Relaxed structures from a DFT study of cyclo[CH2CH2CH2CH2CH2] adsorbed on Si-terminated C54-TiSi2(111)

They can include metastable forms and reference structures, such as a clean host or a free molecule. Learned potentials proposed many of the starting structures, and made any amorphous part.

A slab (C5H10Si48Ti24), relaxed in rev-vdW-DF2 with the first 30 atoms held:
87
Lattice="11.8869 0 0 -3.2621 11.4608 0 0 0 25" pbc="T T F"
Si 0.07 2.651 6
Si 6.014 2.651 6
Si 2.945 6.471 6
Si 8.889 6.471 6
Si -0.123 10.292 6
Si 5.82 10.292 6
Si 3.042 1.896 6.934
Si 8.986 1.896 6.934
Si -0.026 5.716 6.934
Si 5.917 5.716 6.934
Si 2.849 9.536 6.934
Si 8.792 9.536 6.934
Ti 5.072 0.384 7.256
Ti 11.016 0.384 7.256
Ti 2.004 4.204 7.256
Ti 7.947 4.204 7.256
Ti -1.065 8.024 7.256
Ti 4.879 8.024 7.256
Ti -0.968 3.448 8.19
Ti 4.975 3.448 8.19
Ti 1.907 7.269 8.19
Ti 7.85 7.269 8.19
Ti -1.162 11.089 8.19
Ti 4.782 11.089 8.19
Si 1.062 1.936 8.512
Si 7.005 1.936 8.512
Si 3.937 5.757 8.512
Si 9.88 5.757 8.512
Si 0.868 9.577 8.512
Si 6.812 9.577 8.512
Si 3.997 1.211 9.458
Si 9.939 1.213 9.458
Si 0.928 5.03 9.458
Si 6.872 5.031 9.458
Si -2.141 8.852 9.458
Si 3.804 8.851 9.458
Si 2.92 3.453 9.735
Si 8.864 3.454 9.737
Si -0.149 7.272 9.736
Si 5.795 7.272 9.735
Si 2.726 11.094 9.736
Si 8.668 11.094 9.733
Si -0.05 2.702 10.536
Si 5.895 2.702 10.539
Si 2.825 6.521 10.539
Si 8.768 6.522 10.539
Si -0.242 10.345 10.539
Si 5.699 10.344 10.529
Ti 1.992 1.186 11.13
Ti 7.935 1.183 11.131
Ti -1.076 5.004 11.129
Ti 4.867 5.004 11.127
Ti 1.798 8.823 11.126
Ti 7.739 8.825 11.126
Ti 4.921 0.451 11.9
Ti 10.869 0.45 11.902
Ti 1.859 4.273 11.898
Ti 7.798 4.271 11.901
Ti -1.211 8.089 11.9
Ti 4.729 8.089 11.897
Si -2.323 10.391 12.24
Si 3.806 2.753 12.265
Si 9.747 2.752 12.269
Si 0.738 6.571 12.264
Si 6.681 6.573 12.264
Si 3.602 10.39 12.266
Si 0.196 2.618 12.894
Si 6.141 2.606 12.899
Si 3.073 6.43 12.899
Si 9.017 6.429 12.899
Si 0.009 10.243 12.898
Si 5.933 10.252 12.882
H 7.886 8.899 14.759
H 11.281 0.121 14.895
H -1.701 8.791 15.446
H -1.591 11.178 15.357
C 8.028 8.97 15.852
H 6.255 10.291 15.979
C 8.192 11.358 15.966
C -2.381 9.271 16.167
C -2.259 10.822 16.158
H 7.679 8.021 16.287
C 7.278 10.199 16.38
H 11.262 0.829 16.519
H -1.83 11.182 17.105
H -2.12 8.875 17.161
H 7.197 10.15 17.48

A slab (C5H10Si48Ti24), relaxed in rev-vdW-DF2 with the first 30 atoms held:
87
Lattice="11.8869 0 0 -3.2621 11.4608 0 0 0 25" pbc="T T F"
Si 0.07 2.651 6
Si 6.014 2.651 6
Si 2.945 6.471 6
Si 8.889 6.471 6
Si -0.123 10.292 6
Si 5.82 10.292 6
Si 3.042 1.896 6.934
Si 8.986 1.896 6.934
Si -0.026 5.716 6.934
Si 5.917 5.716 6.934
Si 2.849 9.536 6.934
Si 8.792 9.536 6.934
Ti 5.072 0.384 7.256
Ti 11.016 0.384 7.256
Ti 2.004 4.204 7.256
Ti 7.947 4.204 7.256
Ti -1.065 8.024 7.256
Ti 4.879 8.024 7.256
Ti -0.968 3.448 8.19
Ti 4.975 3.448 8.19
Ti 1.907 7.269 8.19
Ti 7.85 7.269 8.19
Ti -1.162 11.089 8.19
Ti 4.782 11.089 8.19
Si 1.062 1.936 8.512
Si 7.005 1.936 8.512
Si 3.937 5.757 8.512
Si 9.88 5.757 8.512
Si 0.868 9.577 8.512
Si 6.812 9.577 8.512
Si 3.998 1.211 9.458
Si 9.941 1.21 9.458
Si 0.929 5.031 9.458
Si 6.872 5.032 9.458
Si -2.14 8.852 9.458
Si 3.803 8.853 9.458
Si 2.92 3.451 9.735
Si 8.863 3.452 9.735
Si -0.149 7.273 9.736
Si 5.794 7.274 9.733
Si 2.727 11.094 9.737
Si 8.67 11.093 9.735
Si -0.049 2.701 10.539
Si 5.894 2.702 10.539
Si 2.825 6.523 10.531
Si 8.77 6.525 10.538
Si -0.242 10.343 10.539
Si 5.7 10.342 10.537
Ti 1.993 1.184 11.127
Ti 7.936 1.184 11.129
Ti -1.077 5.003 11.127
Ti 4.865 5.005 11.126
Ti 1.799 8.824 11.13
Ti 7.742 8.826 11.129
Ti 4.924 0.45 11.901
Ti 10.871 0.452 11.899
Ti 1.855 4.269 11.898
Ti 7.802 4.269 11.899
Ti -1.214 8.091 11.9
Ti 4.732 8.09 11.903
Si 6.689 6.571 12.242
Si 3.808 2.753 12.264
Si 9.751 2.751 12.264
Si 0.73 6.57 12.266
Si -2.33 10.393 12.265
Si 3.612 10.392 12.268
Si 0.199 2.609 12.899
Si 6.144 2.607 12.898
Si 3.062 6.429 12.885
Si 9.021 6.424 12.898
Si 0.005 10.247 12.899
Si 5.948 10.256 12.895
H 5.132 5.048 14.755
H 5.152 7.733 14.943
H 7.441 7.384 15.371
H 7.432 4.994 15.467
C 5.265 5.099 15.851
H 3.444 6.349 15.998
C 5.338 7.49 16.006
C 6.728 5.449 16.182
C 6.796 7.002 16.179
H 4.949 4.129 16.262
C 4.469 6.289 16.399
H 5.117 8.4 16.583
H 7.225 7.373 17.122
H 6.99 5.059 17.178
H 4.389 6.217 17.497

A slab (C5H10Si48Ti24), relaxed in rev-vdW-DF2 with the first 30 atoms held:
87
Lattice="11.8869 0 0 -3.2621 11.4608 0 0 0 25" pbc="T T F"
Si 0.07 2.651 6
Si 6.014 2.651 6
Si 2.945 6.471 6
Si 8.889 6.471 6
Si -0.123 10.292 6
Si 5.82 10.292 6
Si 3.042 1.896 6.934
Si 8.986 1.896 6.934
Si -0.026 5.716 6.934
Si 5.917 5.716 6.934
Si 2.849 9.536 6.934
Si 8.792 9.536 6.934
Ti 5.072 0.384 7.256
Ti 11.016 0.384 7.256
Ti 2.004 4.204 7.256
Ti 7.947 4.204 7.256
Ti -1.065 8.024 7.256
Ti 4.879 8.024 7.256
Ti -0.968 3.448 8.19
Ti 4.975 3.448 8.19
Ti 1.907 7.269 8.19
Ti 7.85 7.269 8.19
Ti -1.162 11.089 8.19
Ti 4.782 11.089 8.19
Si 1.062 1.936 8.512
Si 7.005 1.936 8.512
Si 3.937 5.757 8.512
Si 9.88 5.757 8.512
Si 0.868 9.577 8.512
Si 6.812 9.577 8.512
Si 3.997 1.211 9.458
Si 9.939 1.213 9.458
Si 0.929 5.031 9.458
Si 6.872 5.031 9.458
Si -2.14 8.852 9.458
Si 3.804 8.851 9.458
Si 2.92 3.453 9.735
Si 8.864 3.454 9.737
Si -0.149 7.272 9.736
Si 5.795 7.272 9.735
Si 2.727 11.094 9.736
Si 8.668 11.094 9.732
Si -0.05 2.702 10.537
Si 5.895 2.702 10.539
Si 2.826 6.522 10.539
Si 8.769 6.522 10.539
Si -0.241 10.345 10.538
Si 5.7 10.344 10.532
Ti 1.992 1.186 11.129
Ti 7.936 1.184 11.13
Ti -1.076 5.004 11.129
Ti 4.868 5.004 11.127
Ti 1.799 8.824 11.127
Ti 7.74 8.825 11.126
Ti 4.923 0.451 11.899
Ti 10.87 0.45 11.902
Ti 1.859 4.272 11.899
Ti 7.799 4.271 11.901
Ti -1.21 8.089 11.9
Ti 4.73 8.09 11.898
Si -2.321 10.391 12.238
Si 3.807 2.753 12.264
Si 9.748 2.751 12.268
Si 0.739 6.571 12.264
Si 6.682 6.573 12.264
Si 3.605 10.391 12.266
Si 0.197 2.617 12.894
Si 6.142 2.607 12.899
Si 3.074 6.43 12.899
Si 9.018 6.428 12.898
Si 0.01 10.244 12.898
Si 5.938 10.25 12.887
H 7.933 8.849 14.782
H 11.444 0.051 14.907
H -1.644 8.726 15.37
H -1.423 11.106 15.435
C 8.108 8.923 15.871
H 6.376 10.292 16.024
C 8.342 11.304 15.983
C -2.283 9.184 16.143
C -2.128 10.731 16.195
H 7.747 7.985 16.319
C 7.401 10.172 16.411
H 11.434 0.788 16.52
H -1.985 8.737 17.103
H -1.729 11.044 17.172
H 7.335 10.127 17.512

A slab (C5H10Si48Ti24), relaxed in rev-vdW-DF2 with the first 30 atoms held:
87
Lattice="11.8869 0 0 -3.2621 11.4608 0 0 0 25" pbc="T T F"
Si 0.07 2.651 6
Si 6.014 2.651 6
Si 2.945 6.471 6
Si 8.889 6.471 6
Si -0.123 10.292 6
Si 5.82 10.292 6
Si 3.042 1.896 6.934
Si 8.986 1.896 6.934
Si -0.026 5.716 6.934
Si 5.917 5.716 6.934
Si 2.849 9.536 6.934
Si 8.792 9.536 6.934
Ti 5.072 0.384 7.256
Ti 11.016 0.384 7.256
Ti 2.004 4.204 7.256
Ti 7.947 4.204 7.256
Ti -1.065 8.024 7.256
Ti 4.879 8.024 7.256
Ti -0.968 3.448 8.19
Ti 4.975 3.448 8.19
Ti 1.907 7.269 8.19
Ti 7.85 7.269 8.19
Ti -1.162 11.089 8.19
Ti 4.782 11.089 8.19
Si 1.062 1.936 8.512
Si 7.005 1.936 8.512
Si 3.937 5.757 8.512
Si 9.88 5.757 8.512
Si 0.868 9.577 8.512
Si 6.812 9.577 8.512
Si 3.997 1.211 9.458
Si 9.941 1.21 9.458
Si 0.929 5.031 9.458
Si 6.872 5.032 9.457
Si -2.14 8.852 9.458
Si 3.802 8.853 9.458
Si 2.92 3.452 9.735
Si 8.863 3.452 9.735
Si -0.149 7.274 9.736
Si 5.793 7.274 9.733
Si 2.727 11.094 9.737
Si 8.67 11.093 9.735
Si -0.049 2.702 10.539
Si 5.894 2.702 10.54
Si 2.825 6.524 10.531
Si 8.771 6.525 10.539
Si -0.242 10.343 10.539
Si 5.699 10.342 10.535
Ti 1.993 1.184 11.127
Ti 7.936 1.184 11.129
Ti -1.077 5.003 11.127
Ti 4.865 5.004 11.126
Ti 1.799 8.824 11.131
Ti 7.742 8.827 11.129
Ti 4.923 0.45 11.901
Ti 10.872 0.453 11.898
Ti 1.855 4.268 11.898
Ti 7.802 4.269 11.899
Ti -1.215 8.091 11.9
Ti 4.732 8.091 11.904
Si 6.69 6.571 12.238
Si 3.808 2.753 12.265
Si 9.751 2.751 12.263
Si 0.731 6.57 12.265
Si -2.331 10.393 12.265
Si 3.61 10.393 12.269
Si 0.199 2.609 12.899
Si 6.144 2.61 12.9
Si 3.064 6.425 12.885
Si 9.021 6.423 12.899
Si 0.005 10.247 12.899
Si 5.946 10.262 12.892
H 5.383 5.204 14.814
H 5.062 7.901 14.863
H 7.365 7.746 15.228
H 7.664 5.405 15.631
C 5.477 5.324 15.909
C 5.284 7.716 15.932
H 3.527 6.374 15.959
C 6.789 7.394 16.101
C 6.878 5.851 16.261
H 5.255 4.347 16.364
C 4.545 6.447 16.377
H 4.97 8.619 16.478
H 7.211 7.905 16.979
H 7.12 5.592 17.304
H 4.449 6.424 17.477

A slab (C5H10Si48Ti24), relaxed in rev-vdW-DF2 with the first 30 atoms held:
87
Lattice="11.8869 0 0 -3.2621 11.4608 0 0 0 25" pbc="T T F"
Si 0.07 2.651 6
Si 6.014 2.651 6
Si 2.945 6.471 6
Si 8.889 6.471 6
Si -0.123 10.292 6
Si 5.82 10.292 6
Si 3.042 1.896 6.934
Si 8.986 1.896 6.934
Si -0.026 5.716 6.934
Si 5.917 5.716 6.934
Si 2.849 9.536 6.934
Si 8.792 9.536 6.934
Ti 5.072 0.384 7.256
Ti 11.016 0.384 7.256
Ti 2.004 4.204 7.256
Ti 7.947 4.204 7.256
Ti -1.065 8.024 7.256
Ti 4.879 8.024 7.256
Ti -0.968 3.448 8.19
Ti 4.975 3.448 8.19
Ti 1.907 7.269 8.19
Ti 7.85 7.269 8.19
Ti -1.162 11.089 8.19
Ti 4.782 11.089 8.19
Si 1.062 1.936 8.512
Si 7.005 1.936 8.512
Si 3.937 5.757 8.512
Si 9.88 5.757 8.512
Si 0.868 9.577 8.512
Si 6.812 9.577 8.512
Si 3.998 1.211 9.458
Si 9.94 1.212 9.458
Si 0.929 5.032 9.458
Si 6.871 5.033 9.458
Si -2.14 8.851 9.458
Si 3.804 8.851 9.458
Si 2.92 3.453 9.736
Si 8.862 3.454 9.733
Si -0.148 7.273 9.735
Si 5.795 7.274 9.737
Si 2.727 11.092 9.735
Si 8.67 11.093 9.735
Si -0.048 2.705 10.538
Si 5.894 2.704 10.531
Si 2.827 6.523 10.539
Si 8.768 6.522 10.536
Si -0.242 10.342 10.539
Si 5.7 10.343 10.54
Ti 1.992 1.183 11.127
Ti 7.934 1.185 11.126
Ti -1.076 5.006 11.129
Ti 4.867 5.004 11.13
Ti 1.799 8.825 11.127
Ti 7.743 8.825 11.129
Ti 4.924 0.449 11.898
Ti 10.871 0.449 11.9
Ti 1.854 4.271 11.9
Ti 7.801 4.271 11.903
Ti -1.209 8.094 11.898
Ti 4.73 8.091 11.901
Si 9.759 2.751 12.239
Si 3.799 2.751 12.266
Si 0.738 6.574 12.265
Si 6.679 6.572 12.269
Si -2.329 10.392 12.264
Si 3.614 10.394 12.265
Si 0.204 2.603 12.898
Si 6.131 2.609 12.886
Si 3.073 6.427 12.899
Si 9.015 6.44 12.893
Si 0.006 10.251 12.899
Si 5.949 10.251 12.9
H 8.213 1.308 14.797
H 8.263 3.993 14.892
H 10.554 3.659 15.334
H 10.521 1.272 15.479
C 8.359 1.398 15.889
H 6.549 2.667 16.012
C 8.452 3.791 15.965
C 9.828 1.747 16.192
C 9.906 3.3 16.15
H 8.041 0.445 16.338
C 7.578 2.611 16.405
H 8.239 4.725 16.506
H 10.336 3.692 17.084
H 10.103 1.38 17.193
H 7.507 2.577 17.506
